Relaxed structures: P63/mmc Lu(0001) on I4/mcm Mo5Si3(110)

12 cells of Lu(0001) on 4 of Mo5Si3(110), with [11-20] along [1-1-1]; the film is strained by +4.4% and +0.3% in the plane and −1.2% along its normal. The learned potential PET-MAD placed the film on the substrate, for up to three pairs of terminations. DFT then relaxed up to 6 Å on each side of the interface, with the rest of the substrate held and the rest of the film rigid, and the same atoms of each slab alone.

The interface (Lu60Mo80Si48), relaxed in r2SCAN+rVV10:
188
Lattice="-2.446 6.8119 0 -17.1219 -6.8119 0 0 0 40.32" pbc="T T F"
Si -15.903 0 7.393
Si -11.011 0 7.393
Si -6.119 0 7.393
Si -1.227 0 7.393
Mo -14.649 -4.761 8.342
Si -17.112 -3.41 8.279
Si -12.22 -3.41 8.279
Mo -14.7 -2.048 8.345
Mo -9.808 -2.048 8.345
Mo -12.203 2.051 8.342
Mo -7.311 2.051 8.342
Mo -2.419 2.051 8.342
Si -9.774 3.402 8.279
Si -4.883 3.402 8.279
Mo -7.362 4.764 8.345
Mo -2.47 4.764 8.345
Mo -17.022 -5.793 9.256
Mo -17.219 -1.023 9.261
Mo -12.327 -1.023 9.261
Mo -7.435 -1.023 9.261
Mo -14.576 1.019 9.256
Mo -9.684 1.019 9.256
Mo -4.792 1.019 9.256
Mo -4.989 5.789 9.261
Mo -18.334 -3.414 10.644
Mo -15.909 -3.397 10.648
Mo -13.442 -3.414 10.644
Mo -11.017 -3.397 10.648
Mo -10.996 3.398 10.644
Mo -8.571 3.414 10.648
Mo -6.104 3.398 10.644
Mo -3.679 3.414 10.648
Si -14.647 -5.701 10.653
Si -14.705 -1.108 10.654
Si -9.813 -1.108 10.654
Si -4.921 -1.108 10.654
Si -12.201 1.111 10.653
Si -7.309 1.111 10.653
Si -2.417 1.111 10.653
Si -2.475 5.704 10.654
Mo -17.123 -5.81 11.994
Mo -17.121 -1 11.995
Mo -12.229 -1 11.995
Mo -7.337 -1 11.995
Mo -14.677 1.002 11.994
Mo -9.785 1.002 11.994
Mo -4.893 1.002 11.994
Mo -4.891 5.812 11.995
Si -17.122 -3.406 12.911
Si -12.23 -3.406 12.911
Si -9.784 3.406 12.911
Si -4.892 3.406 12.911
Mo -14.676 -4.764 13.036
Mo -14.676 -2.048 13.036
Mo -9.784 -2.048 13.036
Mo -12.23 2.048 13.036
Mo -7.338 2.048 13.036
Mo -2.446 2.048 13.036
Mo -7.338 4.764 13.036
Mo -2.446 4.764 13.036
Si -18.345 0 14.038
Si -15.899 0 14.038
Si -13.453 0 14.038
Si -11.007 0 14.038
Si -8.561 0 14.038
Si -6.115 0 14.038
Si -3.669 0 14.038
Si -1.223 0 14.038
Mo -17.122 -4.764 15.04
Mo -12.23 -4.764 15.04
Mo -17.122 -2.048 15.04
Mo -12.23 -2.048 15.04
Mo -7.338 -2.048 15.04
Mo -9.784 2.048 15.04
Mo -4.892 2.048 15.04
Mo -4.892 4.764 15.04
Si -14.686 -3.403 15.149
Si -9.774 -3.409 15.155
Si -7.353 3.408 15.166
Si -2.428 3.404 15.169
Mo -14.679 -5.812 16.097
Mo -14.668 -1.003 16.108
Mo -9.782 -0.998 16.093
Mo -4.889 -1.003 16.103
Mo -12.237 1.001 16.106
Mo -7.348 0.989 16.088
Mo -2.449 1 16.101
Mo -2.433 5.822 16.086
Si -17.131 -5.664 17.44
Mo -15.88 -3.415 17.433
Mo -13.469 -3.392 17.419
Mo -11 -3.414 17.43
Mo -8.579 -3.398 17.435
Si -7.329 -1.152 17.436
Si -17.096 -1.141 17.417
Si -12.247 -1.094 17.433
Si -14.662 1.097 17.42
Si -9.804 1.136 17.417
Si -4.877 1.091 17.415
Mo -6.131 3.417 17.448
Si -4.905 5.718 17.408
Mo -8.54 3.392 17.468
Mo -3.647 3.387 17.453
Mo -1.239 3.415 17.474
Mo -7.333 0.973 18.74
Mo -2.453 5.819 18.732
Mo -9.786 -0.957 18.768
Mo -17.125 0.96 18.76
Mo -14.711 -1.006 18.901
Mo -4.957 -1.03 18.885
Mo -12.188 1.028 18.897
Mo -2.38 1.018 18.883
Mo -12.179 -4.71 19.685
Mo -17.041 -2.061 19.75
Mo -12.294 -2.08 19.721
Mo -4.793 2.085 19.691
Mo -4.989 4.684 19.659
Mo -17.127 -4.767 19.824
Si -14.672 -3.511 19.762
Si -9.781 -3.284 19.752
Mo -7.318 -2.055 19.817
Mo -9.85 2.079 19.755
Si -7.361 3.273 19.829
Si -2.406 3.516 19.849
Si -18.364 -0.074 20.73
Si -8.562 0.048 20.741
Si -3.648 -0.03 20.813
Si -13.454 0.041 20.858
Lu -11.012 -0.643 21.933
Lu -15.936 0.624 21.907
Lu -6.142 0.945 21.884
Lu -3.624 5.783 21.861
Lu -2.782 2.151 22.25
Lu -12.912 2.551 22.225
Lu -14.11 -2.435 22.271
Lu -6.945 4.568 22.256
Lu -17.684 -2.159 22.562
Lu -9.267 2.064 22.626
Lu -16.51 -5.139 22.771
Lu -7.919 -1.686 22.796
Lu -3.21 -0.322 24.81
Lu -13.521 0.612 24.837
Lu -12.163 -2.572 25.049
Lu -4.601 3.072 24.966
Lu -14.423 -5.158 25.143
Lu -6.559 0.124 25.137
Lu -2.244 5.795 25.101
Lu -8.915 -3.349 25.201
Lu -15.797 -1.851 25.16
Lu -10.053 0.197 25.154
Lu -1.114 2.41 25.232
Lu -7.925 3.486 25.192
Lu -16.504 -5.998 27.808
Lu -10.797 -3.728 27.808
Lu -14.262 -3.16 27.808
Lu -17.727 -2.592 27.808
Lu -5.09 -1.457 27.808
Lu -8.555 -0.889 27.808
Lu -12.02 -0.322 27.808
Lu -15.485 0.246 27.808
Lu -2.848 1.381 27.808
Lu -6.313 1.949 27.808
Lu -9.778 2.517 27.808
Lu -4.071 4.787 27.808
Lu -14.592 -5.18 30.48
Lu -8.885 -2.91 30.48
Lu -12.35 -2.342 30.48
Lu -15.815 -1.775 30.48
Lu -3.178 -0.639 30.48
Lu -6.643 -0.072 30.48
Lu -10.108 0.496 30.48
Lu -13.573 1.064 30.48
Lu -0.936 2.199 30.48
Lu -4.401 2.767 30.48
Lu -7.866 3.334 30.48
Lu -2.159 5.605 30.48
Lu -16.508 -5.992 33.071
Lu -10.801 -3.721 33.071
Lu -14.266 -3.154 33.071
Lu -17.731 -2.586 33.071
Lu -5.093 -1.451 33.071
Lu -8.559 -0.883 33.071
Lu -12.024 -0.315 33.071
Lu -15.489 0.252 33.071
Lu -2.851 1.388 33.071
Lu -6.316 1.955 33.071
Lu -9.781 2.523 33.071
Lu -4.074 4.794 33.071

The strained slab of P63/mmc Lu(0001) alone (Lu60), relaxed in r2SCAN+rVV10:
60
Lattice="-2.446 6.8119 0 -17.1219 -6.8119 0 0 0 24" pbc="T T F"
Lu -16.483 -5.981 6.664
Lu -10.775 -3.71 6.667
Lu -14.241 -3.143 6.665
Lu -17.706 -2.575 6.664
Lu -5.069 -1.44 6.665
Lu -8.534 -0.872 6.666
Lu -11.999 -0.304 6.665
Lu -15.464 0.264 6.666
Lu -2.827 1.399 6.666
Lu -6.292 1.967 6.665
Lu -9.756 2.535 6.664
Lu -4.05 4.804 6.665
Lu -14.561 -5.172 9.3
Lu -8.854 -2.901 9.3
Lu -12.319 -2.334 9.3
Lu -15.784 -1.766 9.3
Lu -3.146 -0.631 9.3
Lu -6.611 -0.063 9.3
Lu -10.077 0.504 9.299
Lu -13.542 1.072 9.3
Lu -0.904 2.207 9.299
Lu -4.369 2.775 9.3
Lu -7.834 3.343 9.3
Lu -2.127 5.613 9.299
Lu -16.474 -5.987 11.999
Lu -10.767 -3.716 11.999
Lu -14.232 -3.149 11.999
Lu -17.698 -2.581 11.999
Lu -5.06 -1.446 11.999
Lu -8.525 -0.878 11.999
Lu -11.99 -0.311 11.999
Lu -15.455 0.257 11.999
Lu -2.818 1.392 11.999
Lu -6.283 1.96 11.999
Lu -9.748 2.528 11.999
Lu -4.041 4.798 11.999
Lu -14.563 -5.169 14.671
Lu -8.855 -2.899 14.671
Lu -12.32 -2.331 14.671
Lu -15.786 -1.763 14.671
Lu -3.148 -0.628 14.671
Lu -6.613 -0.06 14.671
Lu -10.078 0.507 14.671
Lu -13.544 1.075 14.671
Lu -0.906 2.21 14.671
Lu -4.371 2.778 14.671
Lu -7.836 3.346 14.671
Lu -2.129 5.616 14.671
Lu -16.478 -5.981 17.262
Lu -10.771 -3.71 17.262
Lu -14.236 -3.143 17.262
Lu -17.701 -2.575 17.262
Lu -5.064 -1.44 17.262
Lu -8.529 -0.872 17.262
Lu -11.994 -0.304 17.262
Lu -15.459 0.263 17.262
Lu -2.821 1.399 17.262
Lu -6.287 1.966 17.262
Lu -9.752 2.534 17.262
Lu -4.044 4.805 17.262

The interface (Lu60Mo80Si48), relaxed in r2SCAN+rVV10:
188
Lattice="-2.446 6.8119 0 -17.1219 -6.8119 0 0 0 38.4" pbc="T T F"
Si -18.35 0.002 6.543
Si -15.903 0.004 6.536
Si -13.458 0.002 6.543
Si -11.011 0.004 6.536
Si -8.566 0.002 6.543
Si -6.119 0.005 6.536
Si -3.674 0.002 6.543
Si -1.227 0.004 6.536
Mo -14.674 -4.747 7.571
Si -17.121 -3.405 7.558
Si -12.229 -3.405 7.558
Mo -14.678 -2.057 7.57
Mo -9.786 -2.057 7.57
Mo -12.228 2.065 7.571
Mo -7.336 2.065 7.571
Mo -2.444 2.065 7.571
Si -9.783 3.407 7.558
Si -4.891 3.407 7.558
Mo -7.34 4.755 7.57
Mo -2.448 4.755 7.57
Mo -17.125 -5.776 8.548
Mo -17.121 -1.035 8.549
Mo -12.229 -1.035 8.549
Mo -7.337 -1.035 8.549
Mo -14.679 1.036 8.548
Mo -9.787 1.036 8.548
Mo -4.895 1.036 8.548
Mo -4.891 5.777 8.549
Si -14.68 -5.704 9.931
Mo -15.903 -3.405 9.944
Mo -13.453 -3.407 9.944
Mo -11.011 -3.405 9.944
Si -14.674 -1.106 9.931
Si -9.782 -1.106 9.931
Si -4.89 -1.106 9.931
Si -12.234 1.108 9.931
Si -7.342 1.108 9.931
Si -2.45 1.108 9.931
Mo -11.007 3.405 9.944
Mo -8.566 3.407 9.944
Mo -6.115 3.405 9.944
Mo -3.674 3.407 9.944
Mo -1.223 3.405 9.944
Si -2.444 5.706 9.931
Mo -17.122 -5.809 11.296
Mo -17.121 -1.002 11.295
Mo -12.229 -1.002 11.295
Mo -7.337 -1.002 11.295
Mo -14.676 1.003 11.296
Mo -9.784 1.003 11.296
Mo -4.892 1.003 11.296
Mo -4.891 5.81 11.295
Si -17.122 -3.406 12.204
Si -12.23 -3.406 12.204
Si -9.784 3.406 12.204
Si -4.892 3.406 12.204
Mo -14.676 -4.764 12.329
Mo -14.676 -2.048 12.329
Mo -9.784 -2.048 12.329
Mo -12.23 2.048 12.329
Mo -7.338 2.048 12.329
Mo -2.446 2.048 12.329
Mo -7.338 4.764 12.329
Mo -2.446 4.764 12.329
Si -18.345 0 13.331
Si -15.899 0 13.331
Si -13.453 0 13.331
Si -11.007 0 13.331
Si -8.561 0 13.331
Si -6.115 0 13.331
Si -3.669 0 13.331
Si -1.223 0 13.331
Mo -17.113 -4.773 14.338
Mo -12.218 -4.771 14.329
Mo -12.235 -2.053 14.325
Mo -17.143 -2.042 14.331
Mo -7.352 -2.041 14.325
Mo -9.773 2.05 14.328
Mo -4.878 2.052 14.331
Mo -4.897 4.765 14.322
Si -14.686 -3.406 14.426
Si -7.335 3.414 14.434
Si -9.781 -3.407 14.455
Si -2.441 3.401 14.462
Mo -14.69 -5.819 15.402
Mo -14.662 -1.012 15.401
Mo -9.776 -0.993 15.398
Mo -4.879 -0.986 15.413
Mo -12.228 0.99 15.401
Mo -7.352 1.006 15.403
Mo -2.45 0.998 15.416
Mo -2.434 5.826 15.394
Si -17.143 -5.626 16.724
Mo -15.873 -3.382 16.695
Mo -13.466 -3.441 16.681
Si -17.054 -1.156 16.712
Si -12.279 -1.173 16.695
Si -7.296 -1.116 16.697
Si -14.687 1.09 16.698
Si -4.9 1.129 16.694
Si -9.757 1.178 16.693
Mo -6.134 3.395 16.708
Mo -8.536 3.457 16.698
Si -4.926 5.668 16.684
Mo -10.982 -3.428 16.752
Mo -8.585 -3.391 16.757
Mo -3.646 3.408 16.757
Mo -1.252 3.419 16.774
Mo -2.413 5.831 17.941
Mo -9.817 -0.99 17.967
Mo -17.194 0.926 18.027
Mo -12.166 0.972 17.993
Mo -7.411 0.953 18.114
Mo -2.393 0.975 18.083
Mo -4.888 -0.872 18.227
Mo -14.642 -0.917 18.278
Mo -12.201 -4.801 18.974
Si -14.61 -3.505 18.98
Mo -17.117 -2.141 19.034
Mo -12.246 -2.057 18.99
Mo -7.382 -2.108 18.981
Mo -9.732 2.099 19.013
Mo -4.914 2.064 18.97
Si -7.297 3.414 19.026
Mo -4.952 4.901 18.981
Mo -17.08 -4.668 19.073
Si -9.811 -3.423 19.238
Si -2.57 3.468 19.238
Lu -12.661 0.493 20.74
Lu -2.469 6.244 20.724
Lu -9.542 -0.79 20.776
Lu -16.573 0.887 20.842
Lu -3.123 0.755 20.926
Lu -7.024 1.38 21.053
Lu -5.468 -1.662 21.17
Lu -14.888 -2.004 21.258
Lu -17.934 -3.58 21.636
Lu -11.697 -3.275 21.579
Lu -10.446 2.913 21.632
Lu -4.626 3.88 21.556
Lu -14.468 0.815 23.825
Lu -15.584 -5.334 23.88
Lu -7.523 -0.711 23.855
Lu -10.978 0.102 23.913
Lu -5.222 2.012 24.043
Lu -16.694 -1.883 24.116
Lu -3.955 -1.203 24.079
Lu -1.895 1.595 24.134
Lu -8.505 2.822 24.106
Lu -2.94 5.089 24.061
Lu -9.77 -3.299 24.209
Lu -13.342 -2.643 24.224
Lu -11.664 -4.175 26.744
Lu -15.129 -3.607 26.744
Lu -5.956 -1.904 26.744
Lu -9.421 -1.336 26.744
Lu -12.887 -0.769 26.744
Lu -16.352 -0.201 26.744
Lu -0.249 0.367 26.744
Lu -3.714 0.934 26.744
Lu -7.179 1.502 26.744
Lu -10.645 2.07 26.744
Lu -1.472 3.773 26.744
Lu -4.937 4.34 26.744
Lu -15.459 -5.627 29.416
Lu -9.752 -3.357 29.416
Lu -13.217 -2.789 29.416
Lu -16.682 -2.221 29.416
Lu -4.045 -1.086 29.416
Lu -7.51 -0.518 29.416
Lu -10.975 0.049 29.416
Lu -14.44 0.617 29.416
Lu -1.802 1.752 29.416
Lu -5.268 2.32 29.416
Lu -8.733 2.888 29.416
Lu -3.025 5.158 29.416
Lu -11.667 -4.168 32.007
Lu -15.133 -3.601 32.007
Lu -5.96 -1.898 32.007
Lu -9.425 -1.33 32.007
Lu -12.89 -0.762 32.007
Lu -16.355 -0.195 32.007
Lu -0.253 0.373 32.007
Lu -3.718 0.941 32.007
Lu -7.183 1.508 32.007
Lu -10.648 2.076 32.007
Lu -1.476 3.779 32.007
Lu -4.941 4.347 32.007

The interface (Lu60Mo80Si48), relaxed in r2SCAN+rVV10:
188
Lattice="-2.446 6.8119 0 -17.1219 -6.8119 0 0 0 38.4" pbc="T T F"
Si -17.119 -3.405 6.639
Si -12.227 -3.405 6.639
Si -9.781 3.407 6.639
Si -4.889 3.407 6.639
Mo -14.675 -4.629 6.844
Mo -14.672 -2.166 6.845
Mo -9.78 -2.166 6.845
Mo -12.229 2.183 6.844
Mo -7.337 2.183 6.844
Mo -2.445 2.183 6.844
Mo -7.334 4.646 6.845
Mo -2.442 4.646 6.845
Mo -17.119 -5.754 7.703
Mo -17.119 -1.052 7.703
Mo -12.227 -1.052 7.703
Mo -7.335 -1.052 7.703
Mo -14.673 1.058 7.703
Mo -9.781 1.058 7.703
Mo -4.889 1.058 7.703
Mo -4.889 5.76 7.703
Si -14.679 -5.71 9.055
Mo -18.332 -3.406 9.051
Mo -15.912 -3.403 9.05
Mo -13.44 -3.406 9.051
Mo -11.02 -3.403 9.05
Si -14.676 -1.098 9.056
Si -9.784 -1.098 9.056
Si -4.892 -1.098 9.056
Si -12.233 1.102 9.055
Si -7.341 1.102 9.055
Si -2.449 1.102 9.055
Mo -10.994 3.406 9.051
Mo -8.574 3.409 9.05
Mo -6.102 3.406 9.051
Mo -3.682 3.409 9.05
Si -2.446 5.714 9.056
Mo -17.121 -5.803 10.389
Mo -17.12 -1.006 10.388
Mo -12.228 -1.006 10.388
Mo -7.336 -1.006 10.388
Mo -14.675 1.009 10.389
Mo -9.783 1.009 10.389
Mo -4.891 1.009 10.389
Mo -4.89 5.806 10.388
Si -17.123 -3.405 11.341
Si -12.231 -3.405 11.341
Si -9.785 3.407 11.341
Si -4.893 3.407 11.341
Mo -14.675 -4.761 11.431
Mo -14.674 -2.049 11.432
Mo -9.782 -2.049 11.432
Mo -12.229 2.051 11.431
Mo -7.337 2.051 11.431
Mo -2.445 2.051 11.431
Mo -7.336 4.763 11.432
Mo -2.444 4.763 11.432
Si -18.345 0 12.438
Si -15.899 0 12.438
Si -13.453 0 12.438
Si -11.007 0 12.438
Si -8.561 0 12.438
Si -6.115 0 12.438
Si -3.669 0 12.438
Si -1.223 0 12.438
Mo -17.122 -4.764 13.44
Mo -12.23 -4.764 13.44
Mo -17.122 -2.048 13.44
Mo -12.23 -2.048 13.44
Mo -7.338 -2.048 13.44
Mo -9.784 2.048 13.44
Mo -4.892 2.048 13.44
Mo -4.892 4.764 13.44
Si -14.676 -3.406 13.565
Si -9.784 -3.406 13.565
Si -7.338 3.406 13.565
Si -2.446 3.406 13.565
Mo -14.678 -5.823 14.475
Mo -14.664 -0.979 14.499
Mo -9.778 -0.985 14.475
Mo -4.872 -0.988 14.497
Mo -12.245 0.993 14.494
Mo -7.334 0.989 14.48
Mo -2.467 0.984 14.496
Mo -2.45 5.824 14.484
Si -17.129 -5.665 15.806
Mo -15.878 -3.391 15.847
Mo -13.464 -3.405 15.849
Si -17.125 -1.139 15.825
Si -12.241 -1.111 15.829
Si -7.327 -1.144 15.801
Si -9.785 1.14 15.839
Mo -8.543 3.4 15.815
Mo -6.122 3.4 15.829
Mo -3.665 3.409 15.831
Mo -1.243 3.408 15.82
Mo -10.989 -3.398 15.882
Si -14.663 1.14 15.855
Si -4.898 1.128 15.851
Mo -11.032 3.391 15.879
Si -4.886 5.679 15.858
Mo -14.668 -5.784 17.118
Mo -9.789 -1.043 17.119
Mo -14.659 -1.028 17.21
Mo -4.832 -1.042 17.201
Mo -7.324 0.971 17.157
Mo -2.495 1.044 17.201
Mo -12.259 1.056 17.237
Mo -2.454 5.841 17.154
Mo -17.138 -4.642 18.136
Mo -7.292 -2.163 18.117
Si -7.296 3.308 18.132
Si -2.493 3.503 18.132
Si -14.667 -3.472 18.228
Mo -17.168 -2.088 18.21
Mo -12.281 -2.081 18.183
Mo -9.735 2.084 18.241
Mo -4.879 2.072 18.249
Mo -12.194 -4.712 18.272
Mo -4.907 4.736 18.277
Si -9.788 -3.343 18.35
Si -8.543 -0.13 19.126
Si -18.355 0.113 19.123
Si -6.13 -0.199 19.23
Si -15.947 -0.064 19.212
Si -10.961 0.035 19.201
Si -1.205 0.196 19.214
Si -13.448 -0.032 19.319
Si -3.664 0.018 19.379
Lu -2.646 2.388 20.648
Lu -7.118 4.449 20.636
Lu -14.665 -2.097 20.713
Lu -12.245 1.945 20.833
Lu -11.349 -1.945 21.043
Lu -16.635 -4.904 21.145
Lu -7.886 -2.046 21.062
Lu -13.087 -5.137 21.267
Lu -17.782 -1.432 21.253
Lu -9.104 1.359 21.283
Lu -5.51 1.245 21.406
Lu -4.276 5.728 21.462
Lu -12.985 -0.481 23.668
Lu -15.075 -3.537 23.775
Lu -5.887 -1.74 23.805
Lu -1.489 3.638 23.801
Lu -11.625 -3.881 23.894
Lu -9.49 -1.06 23.878
Lu -16.315 -0.153 23.95
Lu -3.494 0.826 23.906
Lu -10.722 2.354 23.91
Lu -4.985 4.009 23.927
Lu -0.106 0.285 23.963
Lu -7.281 1.613 24.034
Lu -13.565 -4.905 26.577
Lu -17.03 -4.337 26.577
Lu -7.858 -2.634 26.577
Lu -11.323 -2.066 26.577
Lu -14.788 -1.499 26.577
Lu -18.253 -0.931 26.577
Lu -2.151 -0.363 26.577
Lu -5.616 0.204 26.577
Lu -9.081 0.772 26.577
Lu -12.546 1.34 26.577
Lu -3.374 3.043 26.577
Lu -6.839 3.61 26.577
Lu -11.653 -4.087 29.249
Lu -15.119 -3.519 29.249
Lu -5.946 -1.816 29.249
Lu -9.411 -1.248 29.249
Lu -12.877 -0.681 29.249
Lu -16.342 -0.113 29.249
Lu -0.239 0.454 29.249
Lu -3.704 1.022 29.249
Lu -7.169 1.59 29.249
Lu -10.634 2.157 29.249
Lu -1.462 3.86 29.249
Lu -4.927 4.428 29.249
Lu -13.569 -4.898 31.84
Lu -17.034 -4.331 31.84
Lu -7.862 -2.628 31.84
Lu -11.327 -2.06 31.84
Lu -14.792 -1.492 31.84
Lu -18.257 -0.925 31.84
Lu -2.155 -0.357 31.84
Lu -5.62 0.211 31.84
Lu -9.085 0.778 31.84
Lu -12.55 1.346 31.84
Lu -3.377 3.049 31.84
Lu -6.843 3.617 31.84
